Relaxed structures from a DFT study of Al substituting for Si at the Σ11 (113)[1-10] symmetric tilt grain boundary in fluorite NiSi2

They can include metastable forms and reference structures, such as a clean host or a free molecule. Learned potentials proposed many of the starting structures, and made any amorphous part.

A periodic cell (AlNi32Si63), relaxed in r2SCAN:
96
Lattice="10.7722 0 0 0 10.7722 0 0 0 10.7722" pbc="T T T"
Ni 2.672 2.679 0.016
Ni 5.368 5.374 0.016
Ni 10.759 5.379 0.015
Ni 2.667 8.059 0.015
Ni 8.06 8.064 0.017
Ni 10.755 10.759 0.017
Si 1.328 1.332 1.362
Si 4.032 1.334 1.363
Al 6.713 1.332 1.363
Si 9.395 1.334 1.363
Si 1.328 4.029 1.363
Si 4.015 4.03 1.365
Si 6.714 4.015 1.363
Si 9.412 4.03 1.359
Si 1.328 6.718 1.362
Si 4.018 6.72 1.363
Si 6.714 6.718 1.362
Si 9.409 6.72 1.363
Si 1.328 9.41 1.363
Si 4.015 9.406 1.359
Si 6.713 9.425 1.363
Si 9.412 9.406 1.365
Ni 5.333 2.713 2.744
Ni 10.756 2.678 2.709
Ni 2.668 5.379 2.71
Ni 8.06 5.374 2.708
Ni 5.368 8.063 2.708
Ni 10.76 8.058 2.71
Ni 8.094 10.724 2.743
Ni 2.672 10.759 2.708
Si 6.714 1.334 4.044
Si 1.328 1.333 4.059
Si 4.015 1.335 4.061
Si 9.412 1.328 4.061
Si 1.327 4.026 4.056
Si 4.006 4.041 4.071
Si 6.71 4.03 4.061
Si 9.404 4.023 4.053
Si 1.328 6.72 4.058
Si 4.019 6.719 4.056
Si 6.714 6.72 4.058
Si 9.407 6.717 4.056
Si 1.328 9.411 4.056
Si 4.024 9.416 4.052
Si 6.717 9.406 4.061
Si 9.421 9.398 4.071
Ni 2.667 2.681 5.409
Ni 8.06 2.679 5.404
Ni 5.366 5.379 5.409
Ni 10.753 5.372 5.402
Ni 2.675 8.066 5.401
Ni 8.061 8.059 5.409
Ni 5.368 10.759 5.404
Ni 10.76 10.757 5.408
Si 1.327 1.331 6.748
Si 4.018 1.334 6.749
Si 6.714 1.332 6.748
Si 9.41 1.333 6.748
Si 1.328 4.029 6.749
Si 4.02 4.026 6.749
Si 6.714 4.029 6.749
Si 9.408 4.026 6.748
Si 1.328 6.718 6.748
Si 4.019 6.72 6.748
Si 6.713 6.718 6.748
Si 9.409 6.72 6.749
Si 1.328 9.411 6.748
Si 4.019 9.411 6.748
Si 6.714 9.41 6.749
Si 9.408 9.411 6.749
Ni 5.368 2.678 8.093
Ni 10.76 2.68 8.088
Ni 2.675 5.372 8.096
Ni 8.062 5.379 8.089
Ni 5.366 8.059 8.088
Ni 10.753 8.066 8.095
Ni 2.667 10.758 8.088
Ni 8.06 10.759 8.093
Si 1.328 1.334 9.439
Si 4.015 1.329 9.436
Si 9.412 1.336 9.436
Si 1.328 4.026 9.44
Si 4.024 4.023 9.445
Si 6.717 4.03 9.436
Si 9.421 4.041 9.427
Si 1.328 6.72 9.44
Si 4.02 6.718 9.441
Si 6.714 6.72 9.439
Si 9.408 6.719 9.441
Si 1.327 9.411 9.441
Si 4.006 9.399 9.427
Si 6.71 9.406 9.436
Si 9.403 9.416 9.445
Si 6.714 1.334 9.453
Ni 8.094 2.713 10.754
Ni 5.332 10.725 10.754

A periodic cell (AlNi42Si83), relaxed in r2SCAN with the first 21 atoms held:
126
Lattice="5.7128 -6.3158 0 5.7128 6.3158 0 0 0 23.3645" pbc="T T T"
Si 3.197 -3.366 0
Si 7.006 -3.366 0
Si 5.135 -1.866 0
Si 8.944 -1.866 0
Ni 1.745 0.496 0
Ni 5.553 0.496 0
Ni 9.362 0.496 0
Si 5.102 2.95 0
Si 7.039 4.45 0
Si 3.672 -0.09 1.33
Si 7.48 -0.09 1.33
Si 11.289 -0.09 1.33
Ni 3.865 -2.356 1.942
Ni 7.674 -2.356 1.942
Ni 5.769 3.96 1.942
Ni 3.865 -2.356 21.422
Ni 7.674 -2.356 21.422
Ni 5.769 3.96 21.422
Si 3.672 -0.09 22.034
Si 7.48 -0.09 22.034
Si 11.289 -0.09 22.034
Si 1.862 1.626 2.089
Si 5.671 1.626 2.089
Si 9.481 1.626 2.092
Si 5.741 -2.88 3.057
Si 3.838 3.442 3.061
Si 7.647 3.437 3.057
Ni 3.785 1.089 3.347
Ni 7.593 1.087 3.349
Ni 5.692 -5.229 3.351
Si 3.81 -1.18 3.855
Si 7.618 -1.182 3.862
Si 5.716 5.134 3.862
Si 1.891 0.541 4.571
Si 5.694 0.54 4.567
Si 9.505 0.541 4.572
Ni 1.919 -1.714 5.128
Ni 5.713 -1.715 5.127
Ni 9.527 -1.704 5.136
Si 3.793 2.305 5.348
Si 5.699 -4.022 5.354
Si 7.602 2.294 5.352
Si 3.816 -2.293 6.324
Si 7.621 -2.275 6.32
Si 5.722 4.039 6.316
Ni 1.898 1.736 6.537
Ni 5.691 1.733 6.53
Ni 9.507 1.719 6.539
Si 1.933 -0.526 7.095
Si 5.7 -0.527 7.094
Si 9.529 -0.533 7.125
Si 5.715 -5.121 7.818
Si 3.802 1.165 7.807
Si 7.596 1.199 7.814
Ni 3.823 -1.108 8.327
Ni 7.579 -1.061 8.298
Ni 5.776 5.249 8.29
Si 3.774 -3.45 8.624
Si 7.605 -3.418 8.631
Si 5.662 2.894 8.621
Si 1.931 -1.626 9.59
Si 5.746 -1.63 9.593
Al 9.543 -1.641 9.578
Ni 5.658 -3.963 9.744
Ni 3.751 2.263 9.748
Ni 7.547 2.358 9.74
Si 3.925 0.04 10.366
Si 0.098 0.07 10.351
Si 7.732 0.087 10.354
Si 4.379 -4.447 11.688
Si 6.319 -2.956 11.689
Ni 2.035 -0.515 11.695
Ni 5.853 -0.517 11.698
Ni 9.654 -0.472 11.734
Si 2.469 1.842 11.682
Si 6.276 1.842 11.677
Si 4.397 3.342 11.685
Si 8.203 3.358 11.686
Si 0.12 0.086 13.023
Si 3.924 0.073 13.018
Si 7.731 0.085 13.026
Ni 5.652 -3.964 13.636
Ni 3.745 2.343 13.635
Ni 7.546 2.346 13.634
Si 1.93 -1.637 13.782
Si 5.745 -1.635 13.784
Si 9.552 -1.636 13.785
Si 3.768 -3.444 14.747
Si 7.582 -3.439 14.752
Si 5.673 2.877 14.753
Ni 3.819 -1.095 15.038
Ni 7.628 -1.092 15.045
Ni 5.727 5.224 15.045
Si 5.702 -5.139 15.551
Si 3.798 1.175 15.553
Si 7.606 1.177 15.553
Si 1.911 -0.539 16.259
Si 5.716 -0.54 16.258
Si 9.527 -0.539 16.256
Ni 1.887 1.712 16.831
Ni 5.695 1.711 16.832
Ni 9.504 1.713 16.829
Si 3.815 -2.295 17.04
Si 7.623 -2.295 17.043
Si 5.72 4.02 17.043
Si 5.695 -4.03 18.015
Si 3.791 2.286 18.015
Si 7.6 2.286 18.016
Ni 1.912 -1.721 18.227
Ni 5.719 -1.722 18.227
Ni 9.529 -1.72 18.225
Si 1.888 0.53 18.798
Si 5.696 0.529 18.799
Si 9.505 0.53 18.798
Si 3.809 -1.186 19.503
Si 7.617 -1.186 19.502
Si 5.713 5.13 19.502
Ni 5.69 -5.233 20.017
Ni 3.785 1.083 20.017
Ni 7.594 1.083 20.018
Si 5.741 -2.883 20.305
Si 3.837 3.434 20.305
Si 7.646 3.433 20.305
Si 1.862 1.625 21.275
Si 5.67 1.625 21.275
Si 9.479 1.625 21.275

A periodic cell (AlNi42Si83), relaxed in r2SCAN with the first 21 atoms held:
126
Lattice="5.7128 -6.3158 0 5.7128 6.3158 0 0 0 23.3645" pbc="T T T"
Si 3.197 -3.366 0
Si 7.006 -3.366 0
Si 5.135 -1.866 0
Si 8.944 -1.866 0
Ni 1.745 0.496 0
Ni 5.553 0.496 0
Ni 9.362 0.496 0
Si 5.102 2.95 0
Si 7.039 4.45 0
Si 3.672 -0.09 1.33
Si 7.48 -0.09 1.33
Si 11.289 -0.09 1.33
Ni 3.865 -2.356 1.942
Ni 7.674 -2.356 1.942
Ni 5.769 3.96 1.942
Ni 3.865 -2.356 21.422
Ni 7.674 -2.356 21.422
Ni 5.769 3.96 21.422
Si 3.672 -0.09 22.034
Si 7.48 -0.09 22.034
Si 11.289 -0.09 22.034
Si 1.862 1.625 2.091
Si 5.671 1.626 2.091
Si 9.479 1.626 2.09
Si 5.742 -2.879 3.061
Si 3.837 3.436 3.058
Si 7.647 3.436 3.056
Ni 5.688 -5.23 3.349
Ni 3.785 1.086 3.348
Ni 7.594 1.086 3.348
Si 3.813 -1.183 3.859
Si 7.618 -1.183 3.861
Si 5.715 5.133 3.861
Si 1.887 0.539 4.569
Si 5.697 0.536 4.566
Si 9.505 0.54 4.571
Ni 1.916 -1.715 5.129
Ni 5.722 -1.714 5.137
Ni 9.526 -1.714 5.132
Si 5.698 -4.022 5.354
Si 3.794 2.294 5.351
Si 7.603 2.293 5.35
Si 3.816 -2.277 6.322
Si 7.626 -2.279 6.326
Si 5.722 4.023 6.309
Ni 1.887 1.727 6.534
Ni 5.699 1.717 6.534
Ni 9.508 1.729 6.538
Si 1.913 -0.528 7.101
Si 5.726 -0.531 7.11
Si 9.536 -0.526 7.104
Si 5.705 -5.118 7.841
Si 3.794 1.194 7.814
Si 7.612 1.192 7.815
Ni 3.823 -1.069 8.321
Ni 7.644 -1.07 8.324
Ni 5.733 5.213 8.288
Si 3.753 -3.412 8.607
Si 7.582 -3.421 8.613
Si 5.676 2.883 8.617
Si 1.942 -1.628 9.591
Si 5.756 -1.57 9.593
Si 9.564 -1.616 9.59
Ni 5.637 -3.862 9.715
Ni 3.742 2.356 9.737
Ni 7.551 2.351 9.739
Al 0.138 0.112 10.351
Si 3.934 0.09 10.353
Si 7.742 0.09 10.358
Si 4.392 -4.45 11.668
Si 6.309 -2.941 11.683
Ni 2.108 -0.539 11.715
Ni 5.858 -0.471 11.695
Ni 9.613 -0.512 11.718
Si 2.45 1.842 11.671
Si 6.267 1.886 11.681
Si 4.379 3.38 11.682
Si 8.227 3.356 11.689
Si 0.12 0.085 13.005
Si 3.943 0.094 13.032
Si 7.727 0.098 13.034
Ni 5.647 -3.95 13.634
Ni 3.734 2.353 13.629
Ni 7.542 2.361 13.637
Si 1.944 -1.629 13.791
Si 5.748 -1.615 13.777
Si 9.54 -1.626 13.789
Si 3.766 -3.431 14.749
Si 5.665 2.886 14.749
Si 7.575 -3.429 14.753
Ni 5.724 5.236 15.033
Ni 3.829 -1.084 15.052
Ni 7.625 -1.083 15.051
Si 5.698 -5.127 15.547
Si 3.795 1.186 15.551
Si 7.601 1.187 15.553
Si 1.909 -0.533 16.256
Si 5.719 -0.531 16.267
Si 9.528 -0.53 16.257
Ni 1.884 1.718 16.83
Ni 5.691 1.723 16.83
Ni 9.501 1.72 16.83
Si 3.817 -2.289 17.045
Si 7.621 -2.289 17.045
Si 5.718 4.033 17.037
Si 5.693 -4.024 18.014
Si 3.788 2.291 18.017
Si 7.597 2.292 18.015
Ni 1.91 -1.715 18.225
Ni 5.72 -1.716 18.233
Ni 9.528 -1.715 18.225
Si 1.887 0.535 18.797
Si 5.694 0.536 18.797
Si 9.503 0.535 18.797
Si 3.807 -1.183 19.504
Si 7.618 -1.183 19.504
Si 5.713 5.132 19.503
Ni 5.688 -5.231 20.016
Ni 3.784 1.086 20.019
Ni 7.593 1.086 20.018
Si 5.742 -2.881 20.306
Si 3.837 3.437 20.304
Si 7.646 3.437 20.304
Si 1.86 1.626 21.275
Si 5.67 1.626 21.276
Si 9.478 1.626 21.275

A periodic cell (AlNi42Si83), relaxed in r2SCAN with the first 21 atoms held:
126
Lattice="5.7128 -6.3158 0 5.7128 6.3158 0 0 0 23.3645" pbc="T T T"
Si 3.197 -3.366 0
Si 7.006 -3.366 0
Si 5.135 -1.866 0
Si 8.944 -1.866 0
Ni 1.745 0.496 0
Ni 5.553 0.496 0
Ni 9.362 0.496 0
Si 5.102 2.95 0
Si 7.039 4.45 0
Si 3.672 -0.09 1.33
Si 7.48 -0.09 1.33
Si 11.289 -0.09 1.33
Ni 3.865 -2.356 1.942
Ni 7.674 -2.356 1.942
Ni 5.769 3.96 1.942
Ni 3.865 -2.356 21.422
Ni 7.674 -2.356 21.422
Ni 5.769 3.96 21.422
Si 3.672 -0.09 22.034
Si 7.48 -0.09 22.034
Si 11.289 -0.09 22.034
Si 1.861 1.624 2.089
Si 5.673 1.624 2.09
Si 9.479 1.624 2.089
Si 5.742 -2.879 3.058
Si 3.837 3.439 3.063
Si 7.646 3.438 3.063
Ni 5.689 -5.232 3.347
Ni 3.785 1.085 3.348
Ni 7.599 1.086 3.354
Si 3.806 -1.185 3.863
Si 7.618 -1.183 3.861
Si 5.712 5.13 3.864
Si 1.887 0.534 4.566
Si 5.697 0.538 4.567
Si 9.509 0.539 4.576
Ni 1.907 -1.717 5.145
Ni 5.716 -1.715 5.136
Ni 9.527 -1.712 5.146
Si 5.696 -4.026 5.348
Si 3.792 2.291 5.349
Si 7.608 2.29 5.357
Si 3.815 -2.289 6.328
Si 7.62 -2.283 6.32
Si 5.716 4.036 6.336
Ni 1.887 1.718 6.532
Ni 5.697 1.726 6.535
Ni 9.517 1.722 6.554
Si 1.905 -0.535 7.115
Si 5.71 -0.527 7.099
Si 9.523 -0.532 7.119
Si 5.714 -5.122 7.831
Si 3.794 1.179 7.808
Si 7.606 1.183 7.805
Ni 3.814 -1.095 8.329
Ni 7.614 -1.077 8.325
Ni 5.716 5.246 8.345
Si 3.799 -3.446 8.64
Si 7.586 -3.415 8.596
Si 5.678 2.886 8.622
Si 1.925 -1.655 9.575
Si 5.718 -1.573 9.571
Si 9.531 -1.623 9.595
Ni 7.559 2.335 9.73
Ni 3.73 2.367 9.704
Ni 5.725 -3.955 9.787
Si 0.124 0.069 10.373
Si 3.861 0.118 10.357
Si 7.711 0.085 10.357
Si 4.313 -4.464 11.679
Si 6.095 -2.753 11.682
Ni 2.022 -0.625 11.683
Ni 9.645 -0.489 11.682
Ni 5.788 -0.434 11.683
Al 2.166 1.826 11.684
Si 6.19 1.89 11.682
Si 4.256 3.343 11.683
Si 8.161 3.339 11.683
Si 0.121 0.068 12.993
Si 3.859 0.118 13.011
Si 7.71 0.084 13.01
Ni 5.723 -3.957 13.576
Ni 7.557 2.333 13.635
Ni 3.73 2.365 13.663
Si 1.923 -1.657 13.791
Si 5.716 -1.575 13.794
Si 9.53 -1.625 13.77
Si 3.798 -3.447 14.725
Si 5.677 2.886 14.745
Si 7.585 -3.417 14.77
Ni 3.812 -1.098 15.035
Ni 7.612 -1.081 15.039
Ni 5.713 5.245 15.02
Si 5.713 -5.124 15.533
Si 3.794 1.176 15.558
Si 7.605 1.18 15.561
Si 1.903 -0.537 16.25
Si 9.521 -0.533 16.246
Si 5.708 -0.527 16.266
Ni 1.886 1.716 16.833
Ni 5.695 1.725 16.83
Ni 9.515 1.721 16.811
Si 3.813 -2.291 17.038
Si 7.619 -2.286 17.045
Si 5.715 4.034 17.03
Si 5.695 -4.027 18.016
Si 3.791 2.292 18.015
Si 7.607 2.29 18.008
Ni 1.906 -1.718 18.22
Ni 5.716 -1.716 18.227
Ni 9.526 -1.712 18.22
Si 1.886 0.533 18.8
Si 5.697 0.537 18.799
Si 9.509 0.538 18.79
Si 3.805 -1.184 19.501
Si 7.616 -1.182 19.503
Si 5.711 5.132 19.501
Ni 5.688 -5.23 20.019
Ni 3.785 1.085 20.017
Ni 7.598 1.087 20.012
Si 5.741 -2.88 20.305
Si 3.837 3.438 20.301
Si 7.646 3.437 20.301
Si 1.862 1.625 21.275
Si 5.672 1.625 21.274
Si 9.479 1.625 21.275

A periodic cell (AlNi42Si83), relaxed in r2SCAN with the first 21 atoms held:
126
Lattice="5.7128 -6.3158 0 5.7128 6.3158 0 0 0 23.3645" pbc="T T T"
Si 3.197 -3.366 0
Si 7.006 -3.366 0
Si 5.135 -1.866 0
Si 8.944 -1.866 0
Ni 1.745 0.496 0
Ni 5.553 0.496 0
Ni 9.362 0.496 0
Si 5.102 2.95 0
Si 7.039 4.45 0
Si 3.672 -0.09 1.33
Si 7.48 -0.09 1.33
Si 11.289 -0.09 1.33
Ni 3.865 -2.356 1.942
Ni 7.674 -2.356 1.942
Ni 5.769 3.96 1.942
Ni 3.865 -2.356 21.422
Ni 7.674 -2.356 21.422
Ni 5.769 3.96 21.422
Si 3.672 -0.09 22.034
Si 7.48 -0.09 22.034
Si 11.289 -0.09 22.034
Si 1.863 1.626 2.088
Si 5.673 1.626 2.088
Si 9.482 1.625 2.089
Si 5.743 -2.875 3.061
Si 3.839 3.441 3.06
Si 7.647 3.435 3.057
Ni 5.692 -5.225 3.346
Ni 3.787 1.09 3.343
Ni 7.596 1.083 3.344
Si 3.81 -1.18 3.86
Si 7.621 -1.186 3.869
Si 5.718 5.136 3.859
Si 1.891 0.533 4.562
Si 5.697 0.543 4.562
Si 9.508 0.543 4.565
Ni 1.913 -1.722 5.135
Ni 5.717 -1.704 5.134
Ni 9.535 -1.705 5.134
Si 7.605 2.287 5.343
Si 5.706 -4.017 5.355
Si 3.794 2.297 5.35
Si 3.821 -2.28 6.322
Si 7.627 -2.279 6.331
Si 5.719 4.035 6.32
Ni 1.896 1.712 6.521
Ni 5.701 1.725 6.53
Ni 9.511 1.728 6.53
Si 1.914 -0.532 7.105
Si 5.722 -0.53 7.114
Si 9.536 -0.526 7.113
Si 5.709 -5.124 7.827
Si 3.805 1.189 7.826
Si 7.612 1.204 7.81
Ni 3.821 -1.088 8.328
Ni 7.635 -1.038 8.332
Ni 5.729 5.227 8.329
Si 3.76 -3.429 8.604
Si 5.706 2.889 8.595
Al 7.602 -3.445 8.693
Si 5.752 -1.651 9.585
Si 9.548 -1.651 9.585
Si 1.935 -1.616 9.591
Ni 7.559 2.363 9.746
Ni 5.571 -3.994 9.775
Ni 3.865 2.316 9.785
Si 0.112 0.081 10.355
Si 3.944 0.054 10.36
Si 7.734 0.091 10.359
Si 2.485 1.857 11.641
Si 4.341 -4.459 11.72
Si 6.307 -2.975 11.676
Ni 2.046 -0.502 11.688
Ni 5.86 -0.524 11.688
Ni 9.655 -0.512 11.686
Si 6.265 1.849 11.681
Si 4.413 3.385 11.712
Si 8.188 3.376 11.694
Si 0.116 0.084 13.015
Si 3.928 0.08 13.017
Si 7.729 0.076 13.019
Ni 5.639 -3.968 13.634
Ni 3.739 2.346 13.629
Ni 7.544 2.344 13.635
Si 1.929 -1.631 13.781
Si 5.738 -1.637 13.778
Si 9.544 -1.63 13.787
Si 7.574 -3.442 14.749
Si 3.764 -3.442 14.754
Si 5.668 2.873 14.754
Ni 3.815 -1.091 15.037
Ni 7.624 -1.093 15.04
Ni 5.721 5.225 15.035
Si 5.696 -5.138 15.554
Si 3.792 1.178 15.551
Si 7.601 1.177 15.556
Si 1.905 -0.538 16.257
Si 5.713 -0.539 16.256
Si 9.523 -0.538 16.259
Ni 1.881 1.713 16.83
Ni 5.689 1.712 16.832
Ni 9.499 1.713 16.833
Si 3.812 -2.293 17.04
Si 7.62 -2.294 17.04
Si 5.716 4.022 17.04
Si 5.691 -4.029 18.016
Si 3.786 2.286 18.016
Si 7.595 2.286 18.017
Ni 1.908 -1.72 18.225
Ni 5.717 -1.72 18.226
Ni 9.526 -1.721 18.226
Si 1.885 0.531 18.798
Si 5.693 0.531 18.799
Si 9.502 0.53 18.8
Si 3.806 -1.186 19.502
Si 7.615 -1.186 19.502
Si 5.711 5.13 19.503
Ni 5.688 -5.232 20.018
Ni 3.782 1.083 20.018
Ni 7.591 1.083 20.019
Si 5.741 -2.882 20.305
Si 3.837 3.434 20.305
Si 7.645 3.434 20.305
Si 1.86 1.624 21.275
Si 5.668 1.625 21.275
Si 9.477 1.625 21.275

A periodic cell (AlNi42Si83), relaxed in r2SCAN with the first 21 atoms held:
126
Lattice="5.7128 -6.3158 0 5.7128 6.3158 0 0 0 23.3645" pbc="T T T"
Si 3.197 -3.366 0
Si 7.006 -3.366 0
Si 5.135 -1.866 0
Si 8.944 -1.866 0
Ni 1.745 0.496 0
Ni 5.553 0.496 0
Ni 9.362 0.496 0
Si 5.102 2.95 0
Si 7.039 4.45 0
Si 3.672 -0.09 1.33
Si 7.48 -0.09 1.33
Si 11.289 -0.09 1.33
Ni 3.865 -2.356 1.942
Ni 7.674 -2.356 1.942
Ni 5.769 3.96 1.942
Ni 3.865 -2.356 21.422
Ni 7.674 -2.356 21.422
Ni 5.769 3.96 21.422
Si 3.672 -0.09 22.034
Si 7.48 -0.09 22.034
Si 11.289 -0.09 22.034
Si 1.862 1.624 2.088
Si 5.671 1.624 2.089
Si 9.479 1.625 2.088
Si 5.742 -2.878 3.058
Si 3.838 3.438 3.06
Si 7.647 3.437 3.059
Ni 5.689 -5.231 3.346
Ni 3.785 1.086 3.347
Ni 7.595 1.085 3.346
Si 3.809 -1.183 3.861
Si 7.617 -1.184 3.862
Si 5.713 5.132 3.862
Si 1.887 0.536 4.564
Si 5.697 0.537 4.563
Si 9.505 0.537 4.565
Ni 1.911 -1.715 5.138
Ni 5.715 -1.714 5.139
Ni 9.527 -1.713 5.139
Si 5.696 -4.024 5.346
Si 3.793 2.293 5.347
Si 7.604 2.292 5.347
Si 3.813 -2.287 6.326
Si 7.621 -2.282 6.322
Si 5.719 4.033 6.324
Ni 1.887 1.725 6.527
Ni 5.7 1.724 6.528
Ni 9.508 1.72 6.533
Si 1.911 -0.529 7.106
Si 5.715 -0.528 7.108
Si 9.526 -0.531 7.11
Si 5.705 -5.124 7.809
Si 3.8 1.18 7.797
Si 7.604 1.193 7.808
Ni 3.818 -1.087 8.329
Ni 7.624 -1.074 8.323
Ni 5.725 5.242 8.319
Si 3.776 -3.434 8.614
Si 7.581 -3.426 8.61
Si 5.669 2.891 8.617
Si 1.925 -1.621 9.587
Si 5.742 -1.626 9.586
Si 9.538 -1.612 9.582
Ni 5.658 -3.958 9.732
Ni 3.744 2.34 9.706
Ni 7.559 2.363 9.725
Si 7.725 0.098 10.346
Si 0.103 0.088 10.352
Si 3.919 0.086 10.358
Si 4.365 -4.414 11.682
Si 6.321 -2.956 11.682
Ni 2.021 -0.509 11.683
Ni 5.85 -0.541 11.682
Ni 9.628 -0.41 11.684
Si 2.482 1.843 11.684
Si 6.3 1.8 11.684
Al 4.455 3.428 11.682
Si 8.193 3.378 11.682
Si 0.103 0.087 13.015
Si 3.918 0.084 13.009
Si 7.724 0.096 13.021
Ni 5.659 -3.96 13.633
Ni 7.561 2.36 13.641
Ni 3.746 2.337 13.659
Si 1.926 -1.623 13.779
Si 5.743 -1.628 13.778
Si 9.539 -1.614 13.783
Si 5.671 2.89 14.749
Si 3.777 -3.436 14.752
Si 7.583 -3.428 14.755
Ni 3.819 -1.089 15.036
Ni 7.624 -1.077 15.041
Ni 5.726 5.24 15.045
Si 5.706 -5.127 15.556
Si 3.802 1.177 15.569
Si 7.605 1.19 15.558
Si 1.912 -0.53 16.259
Si 5.716 -0.529 16.257
Si 9.527 -0.531 16.255
Ni 1.887 1.723 16.837
Ni 5.701 1.721 16.838
Ni 9.508 1.718 16.832
Si 3.814 -2.289 17.04
Si 7.622 -2.284 17.043
Si 5.719 4.031 17.041
Si 5.696 -4.024 18.019
Si 3.794 2.293 18.017
Si 7.604 2.291 18.018
Ni 1.912 -1.715 18.227
Ni 5.717 -1.714 18.226
Ni 9.528 -1.712 18.225
Si 1.888 0.535 18.801
Si 5.698 0.535 18.802
Si 9.506 0.536 18.8
Si 3.809 -1.182 19.503
Si 7.617 -1.183 19.502
Si 5.713 5.133 19.502
Ni 5.69 -5.23 20.02
Ni 3.786 1.086 20.019
Ni 7.596 1.086 20.02
Si 5.741 -2.879 20.305
Si 3.838 3.438 20.304
Si 7.647 3.437 20.305
Si 1.862 1.625 21.276
Si 5.671 1.626 21.276
Si 9.48 1.626 21.276

A slab (AlNi42Si83), relaxed in r2SCAN with the first 21 atoms held:
126
Lattice="5.7128 -6.3158 0 5.7128 6.3158 0 0 0 35.05" pbc="T T F"
Ni 3.911 -2.376 16.39
Ni 7.72 -2.376 16.39
Ni 5.816 3.94 16.39
Si 3.719 -0.104 16.989
Si 7.528 -0.104 16.989
Si 5.624 6.212 16.989
Si 3.239 -3.394 18.323
Si 7.047 -3.394 18.323
Si 5.179 -1.893 18.329
Si 8.988 -1.893 18.329
Ni 1.791 0.472 18.328
Ni 5.599 0.472 18.328
Ni 9.408 0.472 18.328
Si 5.143 2.922 18.323
Si 7.084 4.423 18.329
Si 3.718 -0.099 19.673
Si 7.527 -0.099 19.673
Si 5.623 6.217 19.673
Ni 3.9 -2.373 20.252
Ni 7.709 -2.373 20.252
Ni 5.804 3.943 20.252
Si 5.748 -2.816 6.494
Si 3.844 3.5 6.494
Si 7.652 3.5 6.494
Ni 1.941 -0.483 6.906
Ni 5.749 -0.483 6.905
Ni 9.557 -0.483 6.906
Si 1.935 1.874 7.082
Si 5.743 1.874 7.082
Si 9.552 1.874 7.082
Si 5.75 -6.23 7.936
Si 3.846 0.086 7.937
Si 7.654 0.086 7.937
Ni 5.745 -3.958 8.575
Ni 3.841 2.358 8.575
Ni 7.649 2.358 8.575
Si 1.938 -1.66 8.809
Si 5.746 -1.66 8.809
Si 9.555 -1.66 8.809
Si 3.841 -3.406 9.694
Si 7.649 -3.406 9.694
Si 5.745 2.91 9.694
Ni 3.844 -1.089 10.036
Ni 7.652 -1.089 10.036
Ni 5.748 5.226 10.036
Si 5.74 -5.142 10.488
Si 3.836 1.174 10.488
Si 7.645 1.173 10.488
Si 1.939 -0.551 11.231
Si 5.748 -0.551 11.231
Si 9.556 -0.551 11.231
Ni 1.93 1.724 11.745
Ni 5.738 1.724 11.745
Ni 9.547 1.724 11.745
Si 3.849 -2.286 12.03
Si 7.657 -2.286 12.03
Si 5.753 4.03 12.03
Si 5.739 -4.032 12.956
Si 3.834 2.284 12.956
Si 7.643 2.284 12.956
Ni 1.945 -1.725 13.212
Ni 5.753 -1.725 13.212
Ni 9.562 -1.725 13.211
Si 1.931 0.533 13.732
Si 5.74 0.533 13.732
Si 9.548 0.533 13.733
Si 3.846 -1.197 14.479
Si 7.654 -1.197 14.479
Si 5.75 5.119 14.479
Ni 5.734 -5.24 14.959
Ni 3.829 1.076 14.959
Ni 7.638 1.076 14.959
Si 5.787 -2.893 15.269
Si 3.883 3.423 15.269
Si 7.691 3.423 15.269
Si 1.904 1.607 16.233
Si 5.713 1.607 16.233
Si 9.521 1.607 16.233
Si 1.895 1.615 20.428
Si 5.704 1.615 20.429
Si 9.513 1.614 20.42
Si 5.773 -2.887 21.385
Si 3.87 3.425 21.391
Si 7.68 3.429 21.385
Ni 5.717 -5.228 21.689
Ni 3.819 1.093 21.694
Ni 7.633 1.088 21.689
Si 3.832 -1.18 22.166
Si 7.641 -1.188 22.167
Si 5.738 5.128 22.168
Si 9.538 0.543 22.94
Si 1.918 0.555 22.94
Si 5.734 0.555 22.939
Ni 1.934 -1.71 23.411
Ni 5.736 -1.71 23.411
Ni 9.548 -1.719 23.416
Si 5.712 -4.014 23.702
Si 3.825 2.293 23.726
Si 7.651 2.302 23.701
Si 3.834 -2.275 24.623
Si 7.636 -2.264 24.623
Si 5.745 4.052 24.622
Ni 9.537 1.741 24.921
Ni 1.874 1.769 24.898
Ni 5.776 1.77 24.896
Si 1.942 -0.535 25.414
Si 5.729 -0.534 25.414
Si 9.548 -0.545 25.406
Si 5.731 -5.115 26.192
Al 3.827 1.215 26.207
Si 7.632 1.201 26.191
Ni 7.647 -1.074 26.542
Ni 5.737 5.241 26.541
Ni 3.836 -1.131 26.559
Si 3.833 -3.403 27.055
Si 7.662 -3.371 27.058
Si 5.715 2.945 27.056
Si 1.927 -1.562 27.987
Si 5.736 -1.563 27.99
Si 9.544 -1.541 28.001
Ni 5.75 -3.921 28.092
Ni 7.627 2.395 28.091
Ni 3.833 2.427 28.182
Si 5.752 -6.21 28.569
Si 3.837 0.077 28.593
Si 7.632 0.107 28.569
